Relaxed structures from a DFT study of cyclo[C(O)CCHCHCHCHCHCH] adsorbed on Cu(111)

They can include metastable forms and reference structures, such as a clean host or a free molecule. Learned potentials proposed many of the starting structures, and made any amorphous part.

A slab (C8Cu64H6O), relaxed in rev-vdW-DF2 with the first 32 atoms held:
79
Lattice="10.2041 0 0 -5.102 8.837 0 0 0 25" pbc="T T F"
Cu 1.276 0.736 6
Cu 3.826 0.736 6
Cu 6.378 0.736 6
Cu 8.929 0.736 6
Cu 0 2.946 6
Cu 2.551 2.946 6
Cu 5.102 2.946 6
Cu 7.653 2.946 6
Cu -1.276 5.155 6
Cu 1.275 5.155 6
Cu 3.826 5.155 6
Cu 6.378 5.155 6
Cu -2.551 7.364 6
Cu 0 7.364 6
Cu 2.551 7.364 6
Cu 5.102 7.364 6
Cu 0 0 8.083
Cu 2.551 0 8.083
Cu 5.102 0 8.083
Cu 7.653 0 8.083
Cu -1.276 2.209 8.083
Cu 1.275 2.209 8.083
Cu 3.826 2.209 8.083
Cu 6.378 2.209 8.083
Cu -2.551 4.418 8.083
Cu 0 4.418 8.083
Cu 2.551 4.418 8.083
Cu 5.102 4.418 8.083
Cu -3.827 6.628 8.083
Cu -1.276 6.628 8.083
Cu 1.276 6.628 8.083
Cu 3.826 6.628 8.083
Cu 5.072 1.492 10.131
Cu 7.62 1.491 10.122
Cu -1.306 3.711 10.147
Cu 1.259 3.69 10.132
Cu 3.815 3.697 10.135
Cu 2.54 5.91 10.132
Cu -0.014 1.473 10.151
Cu 2.505 1.474 10.176
Cu 6.348 3.725 10.17
Cu -2.565 5.907 10.15
Cu -0.023 5.913 10.158
Cu 5.103 5.925 10.191
Cu -3.884 8.133 10.179
Cu -1.308 8.114 10.167
Cu 1.221 8.111 10.164
Cu 3.813 8.102 10.159
Cu -0.011 2.969 12.147
Cu -2.637 7.457 12.134
Cu 3.82 0.796 12.197
Cu 6.337 0.761 12.203
Cu 8.861 0.773 12.152
Cu 7.626 2.936 12.196
Cu 2.55 2.979 12.199
Cu 5.087 2.971 12.2
Cu -1.244 5.09 12.211
Cu 1.309 5.143 12.164
Cu 3.796 5.148 12.183
Cu 2.474 7.371 12.179
Cu 6.418 5.142 12.313
Cu -0.019 7.39 12.286
Cu 4.96 7.382 12.331
Cu 1.259 0.815 12.36
O -0.963 6.26 13.842
C -3.357 6.412 13.803
C -2.107 6.799 14.294
C 0.382 0.486 14.408
H -0.378 1.279 14.413
C 5.556 6.755 14.402
C 4.929 7.989 14.537
C 1.678 0.941 14.691
H 1.749 2.032 14.762
H 4.973 5.897 14.762
H 3.895 7.967 14.9
C -1.847 7.826 15.308
C 2.773 0.259 15.351
H -0.976 7.607 15.932
H 3.321 0.933 16.02

A slab (C8Cu64H6O), relaxed in rev-vdW-DF2 with the first 32 atoms held:
79
Lattice="10.2041 0 0 -5.102 8.837 0 0 0 25" pbc="T T F"
Cu 1.276 0.736 6
Cu 3.826 0.736 6
Cu 6.378 0.736 6
Cu 8.929 0.736 6
Cu 0 2.946 6
Cu 2.551 2.946 6
Cu 5.102 2.946 6
Cu 7.653 2.946 6
Cu -1.276 5.155 6
Cu 1.275 5.155 6
Cu 3.826 5.155 6
Cu 6.378 5.155 6
Cu -2.551 7.364 6
Cu 0 7.364 6
Cu 2.551 7.364 6
Cu 5.102 7.364 6
Cu 0 0 8.083
Cu 2.551 0 8.083
Cu 5.102 0 8.083
Cu 7.653 0 8.083
Cu -1.276 2.209 8.083
Cu 1.275 2.209 8.083
Cu 3.826 2.209 8.083
Cu 6.378 2.209 8.083
Cu -2.551 4.418 8.083
Cu 0 4.418 8.083
Cu 2.551 4.418 8.083
Cu 5.102 4.418 8.083
Cu -3.827 6.628 8.083
Cu -1.276 6.628 8.083
Cu 1.276 6.628 8.083
Cu 3.826 6.628 8.083
Cu 5.078 1.494 10.123
Cu -1.315 3.681 10.134
Cu 1.247 3.686 10.13
Cu 6.353 3.695 10.133
Cu -0.035 5.898 10.128
Cu -1.322 8.11 10.148
Cu 1.265 8.111 10.145
Cu -0.027 1.46 10.196
Cu 2.501 1.483 10.157
Cu 7.653 1.466 10.168
Cu 3.803 3.722 10.163
Cu -2.585 5.929 10.173
Cu 2.529 5.904 10.162
Cu 5.071 5.912 10.166
Cu -3.827 8.133 10.181
Cu 3.799 8.108 10.154
Cu 3.814 0.773 12.147
Cu -0.042 7.362 12.143
Cu 5.148 7.388 12.139
Cu 6.307 0.765 12.2
Cu 7.608 2.943 12.203
Cu -0.062 2.982 12.182
Cu 2.52 2.999 12.175
Cu 5.066 2.968 12.201
Cu -1.316 5.139 12.199
Cu 1.182 5.135 12.167
Cu 6.359 5.131 12.191
Cu 2.412 7.375 12.217
Cu 8.829 0.713 12.329
Cu 1.281 0.842 12.332
Cu 3.773 5.155 12.282
Cu -2.541 7.338 12.362
O 3.295 6.557 13.845
C 4.625 8.548 13.82
C 4.341 7.265 14.3
C 0.473 0.651 14.41
C -2.367 8.262 14.404
H -1.302 8.527 14.413
C 1.858 0.575 14.531
C -2.617 6.91 14.681
H 0.031 1.59 14.767
H -1.703 6.31 14.757
H 2.36 1.482 14.885
C 6.45 6.286 15.324
C 5.108 6.503 15.289
H 4.486 5.843 15.9
H 6.76 5.458 15.973

A slab (C8Cu64H6O), relaxed in rev-vdW-DF2 with the first 32 atoms held:
79
Lattice="10.2041 0 0 -5.102 8.837 0 0 0 25" pbc="T T F"
Cu 1.276 0.736 6
Cu 3.826 0.736 6
Cu 6.378 0.736 6
Cu 8.929 0.736 6
Cu 0 2.946 6
Cu 2.551 2.946 6
Cu 5.102 2.946 6
Cu 7.653 2.946 6
Cu -1.276 5.155 6
Cu 1.275 5.155 6
Cu 3.826 5.155 6
Cu 6.378 5.155 6
Cu -2.551 7.364 6
Cu 0 7.364 6
Cu 2.551 7.364 6
Cu 5.102 7.364 6
Cu 0 0 8.083
Cu 2.551 0 8.083
Cu 5.102 0 8.083
Cu 7.653 0 8.083
Cu -1.276 2.209 8.083
Cu 1.275 2.209 8.083
Cu 3.826 2.209 8.083
Cu 6.378 2.209 8.083
Cu -2.551 4.418 8.083
Cu 0 4.418 8.083
Cu 2.551 4.418 8.083
Cu 5.102 4.418 8.083
Cu -3.827 6.628 8.083
Cu -1.276 6.628 8.083
Cu 1.276 6.628 8.083
Cu 3.826 6.628 8.083
Cu -0.049 1.483 10.149
Cu 2.538 1.483 10.144
Cu 1.249 3.703 10.123
Cu -2.581 5.895 10.13
Cu 2.525 5.905 10.133
Cu 5.061 5.891 10.134
Cu -3.864 8.107 10.128
Cu 5.073 1.48 10.153
Cu 7.651 1.505 10.182
Cu -1.327 3.692 10.157
Cu 3.824 3.676 10.167
Cu 6.349 3.67 10.196
Cu -0.025 5.931 10.164
Cu -1.299 8.114 10.162
Cu 1.243 8.121 10.166
Cu 3.791 8.138 10.173
Cu 1.228 0.734 12.143
Cu 6.419 0.76 12.139
Cu -0.016 2.982 12.148
Cu 3.683 0.748 12.215
Cu 2.477 2.975 12.2
Cu -1.31 5.208 12.176
Cu 1.236 5.177 12.202
Cu 3.779 5.152 12.203
Cu 6.313 5.191 12.182
Cu -2.648 7.344 12.166
Cu 2.529 7.34 12.191
Cu 5.058 7.348 12.199
Cu 4.999 2.922 12.328
Cu 7.655 3.051 12.334
Cu -0.057 7.365 12.283
Cu 8.934 0.708 12.364
C 5.891 1.919 13.82
O -0.541 8.764 13.842
C 5.604 0.637 14.3
C 9.1 1.626 14.408
H -0.038 1.887 14.419
C 6.842 2.857 14.411
C 8.225 2.777 14.534
C 8.846 0.274 14.686
H 6.401 3.797 14.767
H 4.656 8.509 14.762
H -1.475 3.684 14.889
C 2.605 8.492 15.332
C 1.264 8.714 15.295
H 0.639 8.058 15.908
H 2.913 7.666 15.984

A slab (C8Cu64H6O), relaxed in rev-vdW-DF2 with the first 32 atoms held:
79
Lattice="10.2041 0 0 -5.102 8.837 0 0 0 25" pbc="T T F"
Cu 1.276 0.736 6
Cu 3.826 0.736 6
Cu 6.378 0.736 6
Cu 8.929 0.736 6
Cu 0 2.946 6
Cu 2.551 2.946 6
Cu 5.102 2.946 6
Cu 7.653 2.946 6
Cu -1.276 5.155 6
Cu 1.275 5.155 6
Cu 3.826 5.155 6
Cu 6.378 5.155 6
Cu -2.551 7.364 6
Cu 0 7.364 6
Cu 2.551 7.364 6
Cu 5.102 7.364 6
Cu 0 0 8.083
Cu 2.551 0 8.083
Cu 5.102 0 8.083
Cu 7.653 0 8.083
Cu -1.276 2.209 8.083
Cu 1.275 2.209 8.083
Cu 3.826 2.209 8.083
Cu 6.378 2.209 8.083
Cu -2.551 4.418 8.083
Cu 0 4.418 8.083
Cu 2.551 4.418 8.083
Cu 5.102 4.418 8.083
Cu -3.827 6.628 8.083
Cu -1.276 6.628 8.083
Cu 1.276 6.628 8.083
Cu 3.826 6.628 8.083
Cu -0.019 1.492 10.131
Cu 2.523 1.479 10.123
Cu 5.067 1.483 10.13
Cu 7.618 1.487 10.122
Cu -1.296 3.707 10.137
Cu 3.796 3.701 10.128
Cu -1.314 8.103 10.132
Cu 3.8 8.109 10.149
Cu 1.254 3.726 10.178
Cu 6.347 3.725 10.165
Cu -2.596 5.899 10.172
Cu -0.003 5.904 10.178
Cu 2.524 5.907 10.19
Cu 5.082 5.904 10.204
Cu -3.883 8.1 10.171
Cu 1.264 8.105 10.151
Cu 8.898 0.828 12.143
Cu 3.781 0.743 12.197
Cu 1.24 0.762 12.185
Cu 6.327 0.781 12.189
Cu 2.5 2.905 12.16
Cu 5.077 2.922 12.162
Cu -0.033 2.971 12.205
Cu 7.643 2.959 12.169
Cu 3.817 5.082 12.174
Cu -1.301 5.175 12.2
Cu -2.588 7.391 12.202
Cu -0.062 7.411 12.194
Cu 1.205 5.175 12.348
Cu 5.057 7.407 12.282
Cu 2.475 7.485 12.259
Cu 6.404 5.167 12.385
C 3.586 6.953 13.799
C 3.171 5.578 14.203
O 1.882 5.387 14.259
H 9.373 0.036 14.389
H 5.775 3.265 14.439
C 5.442 4.314 14.439
C 4.017 4.441 14.383
C 4.453 7.792 14.504
H 3.46 3.522 14.601
C 6.478 5.224 14.724
H 7.453 4.736 14.818
C 6.413 6.479 15.43
C 5.517 7.511 15.433
H -2.92 6.628 16.078
H -4.435 8.348 16.092

A slab (C8Cu64H6O), relaxed in rev-vdW-DF2 with the first 32 atoms held:
79
Lattice="10.2041 0 0 -5.102 8.837 0 0 0 25" pbc="T T F"
Cu 1.276 0.736 6
Cu 3.826 0.736 6
Cu 6.378 0.736 6
Cu 8.929 0.736 6
Cu 0 2.946 6
Cu 2.551 2.946 6
Cu 5.102 2.946 6
Cu 7.653 2.946 6
Cu -1.276 5.155 6
Cu 1.275 5.155 6
Cu 3.826 5.155 6
Cu 6.378 5.155 6
Cu -2.551 7.364 6
Cu 0 7.364 6
Cu 2.551 7.364 6
Cu 5.102 7.364 6
Cu 0 0 8.083
Cu 2.551 0 8.083
Cu 5.102 0 8.083
Cu 7.653 0 8.083
Cu -1.276 2.209 8.083
Cu 1.275 2.209 8.083
Cu 3.826 2.209 8.083
Cu 6.378 2.209 8.083
Cu -2.551 4.418 8.083
Cu 0 4.418 8.083
Cu 2.551 4.418 8.083
Cu 5.102 4.418 8.083
Cu -3.827 6.628 8.083
Cu -1.276 6.628 8.083
Cu 1.276 6.628 8.083
Cu 3.826 6.628 8.083
Cu -0.025 1.497 10.149
Cu 2.52 1.474 10.14
Cu 5.066 1.472 10.14
Cu 3.795 3.693 10.132
Cu -2.599 5.917 10.115
Cu 5.072 5.895 10.138
Cu 1.246 8.115 10.137
Cu 3.801 8.117 10.122
Cu 7.631 1.509 10.158
Cu -1.306 3.678 10.192
Cu 1.222 3.706 10.193
Cu 6.373 3.679 10.171
Cu -0.01 5.92 10.164
Cu 2.495 5.888 10.168
Cu -3.833 8.093 10.174
Cu -1.317 8.092 10.189
Cu -1.346 5.218 12.063
Cu 1.247 0.727 12.182
Cu 8.884 0.727 12.173
Cu 3.776 0.779 12.212
Cu 6.358 0.793 12.168
Cu 2.535 2.948 12.186
Cu 5.033 2.946 12.186
Cu 6.28 5.146 12.179
Cu 3.778 5.168 12.189
Cu 2.551 7.385 12.174
Cu 5.039 7.386 12.192
Cu 0.043 7.5 12.213
Cu -0.021 2.911 12.285
Cu 1.246 5.168 12.349
Cu 7.588 2.949 12.359
Cu -2.628 7.399 12.416
C -1.926 6.121 13.812
C -2.791 5.051 14.193
C -0.539 6.412 14.189
O -0.218 7.677 14.211
H 6.353 5.367 14.283
C -0.12 2.976 14.45
C 0.736 4.12 14.547
C 0.581 5.514 14.488
C -1.534 2.804 14.58
C 7.565 3.674 14.562
H 0.421 2.051 14.675
H 1.761 3.829 14.808
H 8.401 1.777 14.852
H 6.631 3.212 14.899
H 1.441 6.081 14.857
